Relaxed structures: R-3c Ti2O3(01-12) on Cm ScAl3N4(010) [wurtzite (11-20)]

2 cells of Ti2O3(01-12) on 1 of ScAl3N4(010), with [01-1-1] along [001]; the film is strained by +2.6% and −0.7% in the plane and −0.9% along its normal. The learned potential PET-MAD placed the film on the substrate, for up to three pairs of terminations. DFT then relaxed up to 6 Å on each side of the interface, with the rest of the substrate held and the rest of the film rigid, and the same atoms of each slab alone.

The interface (36 Al, 48 N, 48 O, 12 Sc and 32 Ti atoms), relaxed in r2SCAN+rVV10:
176
Lattice="5.592 0 0 0.0003 10.1111 0 0 0 46.08" pbc="T T F"
Sc 2.716 4.989 6.749
N 4.553 9.406 6.83
N 4.642 4.471 7.033
N 2.858 1.934 7.115
N 2.779 6.927 7.11
Al 3.014 0.13 7.2
Al 4.407 7.66 7.234
Al 4.484 2.709 7.327
N 1.727 4.414 8.444
Sc 0.026 10.06 8.425
Al 5.574 5.096 8.523
N 0.006 2.033 8.621
Al 1.829 2.548 8.57
N 0.002 7.06 8.578
Al 1.869 7.601 8.566
N 2.005 9.515 8.563
Sc 2.772 5.04 10.102
N 4.581 9.48 10.102
Al 2.841 0.035 10.17
N 2.82 2.008 10.175
Al 4.686 2.615 10.211
N 4.776 4.523 10.167
N 2.784 7.117 10.19
Al 4.636 7.603 10.195
N 0.002 2.079 11.756
Al 1.863 2.544 11.756
N 1.758 4.414 11.756
Al 0.037 5.108 11.756
N 0.039 7.068 11.756
Al 1.907 7.681 11.756
N 1.998 9.583 11.756
Sc 0.002 10.11 11.756
Al 2.833 0.052 13.356
N 2.835 2.012 13.356
Al 4.702 2.625 13.356
N 4.794 4.527 13.356
Sc 2.797 5.054 13.356
N 2.798 7.134 13.356
Al 4.659 7.6 13.356
N 4.554 9.47 13.356
N 0.002 2.079 14.957
Al 1.863 2.544 14.957
N 1.758 4.414 14.957
Al 0.037 5.108 14.957
N 0.039 7.068 14.957
Al 1.907 7.681 14.957
N 1.998 9.583 14.957
Sc 0.002 10.11 14.957
Al 2.833 0.052 16.558
N 2.835 2.012 16.558
Al 4.702 2.625 16.558
N 4.794 4.527 16.558
Sc 2.797 5.054 16.558
N 2.798 7.134 16.558
Al 4.659 7.6 16.558
N 4.554 9.47 16.558
N 0.002 2.079 18.159
Al 1.863 2.544 18.159
N 1.758 4.414 18.159
Al 0.037 5.108 18.159
N 0.039 7.068 18.159
Al 1.907 7.681 18.159
N 1.998 9.583 18.159
Sc 0.002 10.11 18.159
Al 4.694 2.62 19.746
N 2.802 7.119 19.743
Al 4.656 7.605 19.74
Al 2.837 0.051 19.766
N 2.824 2.017 19.763
N 4.786 4.525 19.753
Sc 2.79 5.04 19.784
N 4.566 9.479 19.773
N 5.574 2.063 21.33
Al 0.03 5.11 21.347
N 0.035 7.072 21.32
Al 1.903 7.658 21.333
Al 1.833 2.542 21.353
N 1.763 4.418 21.416
N 2.015 9.565 21.37
Sc 0.017 10.102 21.39
Al 4.655 2.596 22.921
N 4.774 4.504 22.929
N 2.822 7.063 22.903
Al 4.639 7.627 22.899
Al 2.852 0.023 22.985
N 2.794 1.991 22.962
N 4.594 9.501 23.029
Sc 2.791 4.996 23.065
N 5.538 2.059 24.434
N 0.05 7.108 24.372
Al 1.845 7.587 24.413
Al 1.732 2.496 24.465
Al 0.01 5.179 24.463
N 2.056 9.425 24.54
N 1.721 4.357 24.709
Sc 0.021 10.051 24.707
O 4.548 5.336 25.944
O 1.945 6.703 26.044
O 1.821 1.577 26.071
O 4.414 0.53 26.205
Ti 2.594 9.846 26.449
Ti 5.321 2.283 26.529
Ti 2.522 4.803 26.507
Ti 5.35 7.203 26.489
O 3.816 8.26 27.133
O 0.861 8.934 27.06
O 3.699 3.232 27.165
O 0.94 3.817 27.281
Ti 2.094 2.271 27.941
Ti 4.887 4.81 27.889
Ti 2.101 7.427 27.889
Ti 4.863 9.84 27.977
O 0.225 1.452 28.337
O 3.029 5.634 28.317
O 0.291 6.537 28.323
O 2.988 0.495 28.36
O 4.918 3.99 29.731
O 2.105 8.146 29.735
O 2.127 3.074 29.751
O 4.9 9.02 29.765
Ti 0.249 2.274 30.189
Ti 3.058 4.809 30.167
Ti 0.259 7.294 30.183
Ti 3.031 9.867 30.211
O 1.358 0.685 30.886
O 4.176 1.323 30.88
O 1.38 5.727 30.882
O 4.172 6.382 30.878
Ti 2.512 2.235 31.566
Ti 5.303 4.808 31.575
Ti 2.512 7.291 31.566
Ti 5.303 9.864 31.575
O 0.65 3.076 32.04
O 3.439 3.996 32.034
O 0.65 8.131 32.04
O 3.439 9.052 32.034
O 5.286 0.551 33.415
O 2.479 1.47 33.411
O 5.286 5.607 33.415
O 2.48 6.525 33.411
Ti 0.621 2.313 33.883
Ti 3.423 4.793 33.874
Ti 0.621 7.368 33.883
Ti 3.423 9.849 33.874
O 4.529 3.192 34.564
O 1.756 3.882 34.568
O 4.529 8.247 34.564
O 1.756 8.938 34.568
Ti 2.878 2.257 35.227
Ti 0.084 4.812 35.221
Ti 2.879 7.312 35.227
Ti 0.084 9.867 35.221
O 3.825 0.543 35.725
O 1.027 1.479 35.723
O 3.825 5.599 35.725
O 1.027 6.535 35.723
O 2.912 3.07 37.039
O 0.112 4.001 37.037
O 2.912 8.126 37.039
O 0.113 9.057 37.037
Ti 1.078 2.291 37.639
Ti 3.875 4.784 37.64
Ti 1.078 7.347 37.639
Ti 3.875 9.839 37.64
O 2.264 0.701 38.327
O 5.061 1.319 38.335
O 2.264 5.756 38.327
O 5.061 6.375 38.335
Ti 3.468 2.487 38.83
Ti 0.674 4.591 38.825
Ti 3.468 7.543 38.83
Ti 0.674 9.646 38.825
O 1.74 3.1 39.397
O 4.538 3.976 39.394
O 1.74 8.155 39.397
O 4.538 9.032 39.394

The strained slab of R-3c Ti2O3(01-12) alone (48 O and 32 Ti atoms), relaxed in r2SCAN+rVV10:
80
Lattice="5.592 0 0 0.0003 10.1111 0 0 0 26.88" pbc="T T F"
O 4.365 0.596 6.79
O 1.569 1.421 6.791
O 4.364 5.651 6.789
O 1.569 6.478 6.791
Ti 5.412 2.111 7.324
Ti 2.616 4.963 7.323
Ti 5.411 7.165 7.323
Ti 2.618 10.017 7.323
O 3.75 3.211 7.817
O 0.954 3.863 7.816
O 3.75 8.266 7.816
O 0.954 8.919 7.817
Ti 2.094 2.297 8.554
Ti 4.892 4.778 8.554
Ti 2.094 7.352 8.554
Ti 4.892 9.834 8.554
O 3.063 0.567 9.11
O 0.267 1.453 9.112
O 3.063 5.621 9.11
O 0.268 6.509 9.112
O 2.101 3.08 10.435
O 4.898 3.994 10.436
O 2.102 8.136 10.435
O 4.898 9.05 10.436
Ti 0.241 2.288 10.931
Ti 3.034 4.79 10.93
Ti 0.24 7.344 10.931
Ti 3.034 9.846 10.93
O 1.374 0.678 11.6
O 4.175 1.339 11.6
O 1.374 5.734 11.6
O 4.175 6.395 11.6
Ti 2.514 2.244 12.277
Ti 5.305 4.818 12.286
Ti 2.514 7.3 12.277
Ti 5.305 9.873 12.286
O 3.441 4.006 12.745
O 3.441 9.061 12.745
O 0.652 3.085 12.751
O 0.652 8.141 12.751
O 5.288 0.561 14.126
O 2.482 1.479 14.122
O 5.288 5.616 14.126
O 2.482 6.535 14.122
Ti 0.623 2.322 14.594
Ti 3.425 4.803 14.585
Ti 0.623 7.378 14.594
Ti 3.425 9.858 14.585
O 4.531 3.201 15.275
O 1.758 3.892 15.279
O 4.531 8.257 15.275
O 1.758 8.947 15.279
Ti 2.881 2.266 15.937
Ti 0.086 4.821 15.932
Ti 2.881 7.322 15.937
Ti 0.086 9.877 15.932
O 3.827 0.553 16.436
O 1.029 1.489 16.434
O 3.827 5.609 16.436
O 1.029 6.544 16.434
O 0.115 4.011 17.748
O 0.115 9.066 17.748
O 2.914 3.08 17.75
O 2.914 8.135 17.75
Ti 1.081 2.3 18.35
Ti 3.877 4.793 18.351
Ti 1.081 7.356 18.35
Ti 3.877 9.849 18.351
O 2.266 0.71 19.038
O 5.063 1.329 19.046
O 2.266 5.766 19.038
O 5.063 6.384 19.046
Ti 3.47 2.496 19.541
Ti 0.676 4.6 19.536
Ti 3.47 7.552 19.541
Ti 0.676 9.656 19.536
O 1.742 3.109 20.108
O 4.54 3.986 20.105
O 1.742 8.165 20.108
O 4.54 9.041 20.105
